Relaxed structures: Fm-3m AgBr(110) on Pm-3m BaSnO3(110)

1 cell of AgBr(110) on 1 of BaSnO3(110), with [1-10] along [001]; the film is strained by +1.6% and +1.6% in the plane and −2.2% along its normal. The learned potential PET-MAD placed the film on the substrate, for up to three pairs of terminations. DFT then relaxed up to 6 Å on each side of the interface, with the rest of the substrate held and the rest of the film rigid, and the same atoms of each slab alone.

The interface (11 Ag, 7 Ba, 11 Br, 21 O and 7 Sn atoms), relaxed in r2SCAN+rVV10:
57
Lattice="4.1233 0 0 0 5.8312 0 0 0 56" pbc="T T F"
O 2.063 4.471 7.243
Ba 0.001 5.684 8.252
O 0.001 2.621 8.396
Sn 2.063 2.974 8.493
O 2.062 1.304 9.691
O 2.058 4.23 10.064
O 4.123 0.017 11.323
Sn 2.061 5.826 11.327
Ba 4.121 2.889 11.373
O 2.062 1.458 12.796
O 2.062 4.373 12.796
Ba 0 0 14.253
O 0 2.916 14.253
Sn 2.062 2.916 14.253
O 2.062 1.458 15.711
O 2.062 4.373 15.711
O 0 0 17.169
Sn 2.062 0 17.169
Ba 0 2.916 17.169
O 2.062 1.458 18.627
O 2.062 4.373 18.627
Ba 0 0 20.085
O 0 2.916 20.085
Sn 2.062 2.916 20.085
O 2.062 1.458 21.542
O 2.062 4.373 21.542
O 4.123 0.02 23.006
Ba 4.121 2.901 22.983
Sn 2.061 5.826 23.007
O 2.056 4.272 24.317
O 2.062 1.332 24.605
O 4.122 2.75 25.837
Sn 2.058 2.95 25.86
Ba 0.012 5.758 26.004
O 2.065 4.476 27.098
Br 2.084 1.449 28.442
Ag 2.966 4.162 29.018
Ag 0.137 1.768 30.371
Br 0.596 4.66 30.795
Br 2.648 1.692 32.6
Ag 2.668 4.602 32.737
Ag 0.597 1.68 34.64
Br 0.597 4.595 34.64
Br 2.659 1.68 36.624
Ag 2.659 4.595 36.624
Ag 0.597 1.68 38.608
Br 0.597 4.595 38.608
Br 2.659 1.68 40.592
Ag 2.659 4.595 40.592
Ag 0.597 1.68 42.577
Br 0.597 4.595 42.577
Ag 2.656 4.604 44.497
Br 2.661 1.69 44.607
Br 0.594 4.612 46.484
Ag 0.605 1.695 46.773
Ag 2.655 4.611 48.265
Br 2.667 1.697 48.655

The strained slab of Fm-3m AgBr(110) alone (11 Ag and 11 Br atoms), relaxed in r2SCAN+rVV10:
22
Lattice="4.1233 0 0 0 5.8312 0 0 0 33.6" pbc="T T F"
Br 2.688 1.071 6.691
Ag 2.656 3.422 7.702
Ag 0.612 1.487 8.571
Br 0.597 4.54 9.018
Br 2.629 1.528 10.845
Ag 2.646 4.423 10.991
Ag 0.574 1.521 12.893
Br 0.574 4.437 12.893
Br 2.636 1.521 14.877
Ag 2.636 4.437 14.877
Ag 0.574 1.521 16.861
Br 0.574 4.437 16.861
Br 2.636 1.521 18.845
Ag 2.636 4.437 18.845
Ag 0.574 1.521 20.829
Br 0.574 4.437 20.829
Ag 2.633 4.446 22.749
Br 2.638 1.531 22.86
Br 0.571 4.454 24.736
Ag 0.582 1.537 25.026
Ag 2.632 4.453 26.517
Br 2.644 1.539 26.908
